Relaxed structures: P-3m1 PtSe2(0001) on P63/mmc Ru(0001)

7 cells of PtSe2(0001) on 13 of Ru(0001), with [5-1-40] along [7-5-20]; the film is strained by −1.4% and −1.4% in the plane and +2.3% along its normal. The learned potential PET-MAD placed the film on the substrate, for up to three pairs of terminations. DFT then relaxed up to 6 Å on each side of the interface, with the rest of the substrate held and the rest of the film rigid, and the same atoms of each slab alone.

The interface (21 Pt, 78 Ru and 42 Se atoms), relaxed in r2SCAN+rVV10:
141
Lattice="-2.6992 9.3502 0 -6.7479 -7.0126 0 0 0 40.32" pbc="T T F"
Ru -6.747 -5.455 7.059
Ru -5.397 -3.118 7.059
Ru -6.747 -0.78 7.059
Ru -4.048 -0.78 7.059
Ru -1.349 -0.78 7.059
Ru -8.097 1.557 7.059
Ru -5.397 1.557 7.059
Ru -2.698 1.557 7.059
Ru -6.747 3.895 7.059
Ru -4.048 3.895 7.059
Ru -1.349 3.895 7.059
Ru -5.397 6.232 7.059
Ru -2.698 6.232 7.059
Ru -6.748 -3.896 9.111
Ru -4.049 -3.896 9.111
Ru -8.097 -1.558 9.111
Ru -5.398 -1.558 9.111
Ru -2.699 -1.558 9.111
Ru -6.748 0.78 9.111
Ru -4.049 0.78 9.111
Ru -1.349 0.78 9.111
Ru -8.097 3.117 9.111
Ru -5.398 3.117 9.111
Ru -2.699 3.117 9.111
Ru -4.049 5.455 9.111
Ru -2.699 7.792 9.111
Ru -6.749 -5.455 11.262
Ru -5.399 -3.118 11.262
Ru -6.749 -0.78 11.262
Ru -4.049 -0.78 11.262
Ru -1.35 -0.78 11.262
Ru -8.098 1.557 11.262
Ru -5.399 1.557 11.262
Ru -2.7 1.557 11.262
Ru -6.749 3.895 11.262
Ru -4.049 3.895 11.262
Ru -1.35 3.895 11.262
Ru -5.399 6.232 11.262
Ru -2.7 6.232 11.262
Ru -6.743 -3.886 13.411
Ru -4.051 -3.884 13.41
Ru -2.703 -1.552 13.417
Ru -8.098 -1.546 13.416
Ru -5.396 -1.549 13.411
Ru -6.75 0.788 13.41
Ru -4.046 0.79 13.409
Ru -1.352 0.792 13.409
Ru -8.098 3.124 13.411
Ru -5.395 3.126 13.416
Ru -2.697 3.121 13.411
Ru -4.047 5.464 13.397
Ru -2.694 7.802 13.412
Ru -6.751 -5.456 15.537
Ru -5.4 -3.109 15.548
Ru -6.744 -0.786 15.541
Ru -4.05 -0.774 15.54
Ru -1.343 -0.775 15.518
Ru -2.707 1.55 15.546
Ru -8.088 1.552 15.548
Ru -5.405 1.55 15.539
Ru -6.755 3.899 15.517
Ru -4.031 3.914 15.535
Ru -1.346 3.884 15.519
Ru -5.39 6.202 15.54
Ru -2.727 6.237 15.535
Ru -6.734 -3.892 17.586
Ru -4.074 -3.891 17.596
Ru -8.123 -1.564 17.58
Ru -2.678 -1.587 17.58
Ru -5.39 -1.54 17.598
Ru -6.734 0.768 17.595
Ru -4.066 0.769 17.597
Ru -1.357 0.788 17.584
Ru -8.095 3.099 17.582
Ru -5.382 3.143 17.578
Ru -2.688 3.093 17.594
Ru -4.044 5.453 17.59
Ru -2.684 7.814 17.597
Se -5.467 -3.722 19.799
Se -5.393 0.002 19.76
Se -2.138 1.802 19.791
Se -8.582 1.92 19.789
Se -2.333 -1.936 19.956
Se -5.253 3.618 19.954
Se -1.846 5.33 19.956
Pt -4.044 5.453 21.233
Pt -7.66 -3.564 21.292
Pt -4.429 -1.881 21.285
Pt -1.18 -0.179 21.29
Pt -7.503 0.111 21.282
Pt -4.247 1.771 21.283
Pt -7.351 3.738 21.294
Se -6.748 -5.455 22.604
Se -6.532 -1.771 22.612
Se -3.291 -0.105 22.611
Se -6.361 1.872 22.61
Se -3.086 3.572 22.569
Se -6.153 5.561 22.572
Se -2.895 7.228 22.57
Se -5.586 -3.697 25.208
Se -2.308 -2.027 25.208
Se -5.393 -0.023 25.208
Se -2.116 1.646 25.208
Se -8.478 1.98 25.208
Se -5.2 3.65 25.208
Se -1.923 5.32 25.208
Pt -7.708 -3.583 26.543
Pt -4.431 -1.914 26.543
Pt -1.153 -0.244 26.543
Pt -7.515 0.09 26.543
Pt -4.238 1.759 26.543
Pt -7.322 3.763 26.543
Pt -4.045 5.433 26.543
Se -6.744 -5.475 27.877
Se -6.551 -1.802 27.877
Se -3.274 -0.133 27.877
Se -6.359 1.871 27.877
Se -3.081 3.541 27.877
Se -6.166 5.544 27.877
Se -2.888 7.214 27.877
Se -5.582 -3.699 30.616
Se -2.304 -2.029 30.616
Se -5.389 -0.026 30.616
Se -2.111 1.644 30.616
Se -8.474 1.978 30.616
Se -5.196 3.648 30.616
Se -1.918 5.317 30.616
Pt -7.701 -3.586 31.933
Pt -4.424 -1.916 31.933
Pt -1.146 -0.247 31.933
Pt -7.509 0.087 31.933
Pt -4.231 1.757 31.933
Pt -7.316 3.761 31.933
Pt -4.038 5.43 31.933
Se -6.737 -5.478 33.27
Se -6.545 -1.805 33.27
Se -3.267 -0.135 33.27
Se -6.352 1.869 33.27
Se -3.074 3.538 33.27
Se -6.159 5.542 33.27
Se -2.882 7.212 33.27

The strained slab of P-3m1 PtSe2(0001) alone (21 Pt and 42 Se atoms), relaxed in r2SCAN+rVV10:
63
Lattice="-2.6992 9.3502 0 -6.7479 -7.0126 0 0 0 26.88" pbc="T T F"
Se -5.584 -3.681 6.71
Se -2.307 -2.011 6.71
Se -5.392 -0.007 6.711
Se -2.114 1.662 6.71
Se -8.477 1.996 6.71
Se -5.199 3.666 6.71
Se -1.921 5.335 6.711
Pt -7.704 -3.57 8.049
Pt -4.428 -1.9 8.049
Pt -1.15 -0.23 8.049
Pt -7.512 0.105 8.049
Pt -4.235 1.774 8.049
Pt -7.319 3.777 8.049
Pt -4.043 5.447 8.048
Se -6.741 -5.463 9.366
Se -6.549 -1.789 9.366
Se -3.272 -0.119 9.366
Se -6.357 1.884 9.366
Se -3.079 3.555 9.365
Se -6.164 5.557 9.367
Se -2.885 7.227 9.365
Se -5.589 -3.675 12.108
Se -2.311 -2.006 12.108
Se -5.396 -0.002 12.108
Se -2.118 1.668 12.108
Se -8.481 2.002 12.108
Se -5.203 3.671 12.108
Se -1.926 5.341 12.108
Pt -7.711 -3.562 13.444
Pt -4.433 -1.893 13.444
Pt -1.156 -0.223 13.444
Pt -7.518 0.111 13.444
Pt -4.24 1.781 13.444
Pt -7.325 3.784 13.444
Pt -4.048 5.454 13.444
Se -6.747 -5.454 14.777
Se -6.554 -1.781 14.777
Se -3.276 -0.111 14.777
Se -6.361 1.892 14.777
Se -3.084 3.562 14.777
Se -6.168 5.566 14.777
Se -2.891 7.235 14.777
Se -5.584 -3.678 17.517
Se -2.307 -2.008 17.517
Se -5.391 -0.004 17.517
Se -2.114 1.665 17.517
Se -8.476 1.999 17.517
Se -5.199 3.669 17.517
Se -1.921 5.339 17.517
Pt -7.704 -3.565 18.834
Pt -4.427 -1.895 18.834
Pt -1.149 -0.225 18.834
Pt -7.511 0.109 18.834
Pt -4.234 1.778 18.834
Pt -7.318 3.782 18.834
Pt -4.041 5.452 18.834
Se -6.74 -5.457 20.17
Se -6.547 -1.783 20.17
Se -3.27 -0.114 20.17
Se -6.355 1.89 20.17
Se -3.077 3.56 20.17
Se -6.162 5.563 20.17
Se -2.884 7.233 20.17
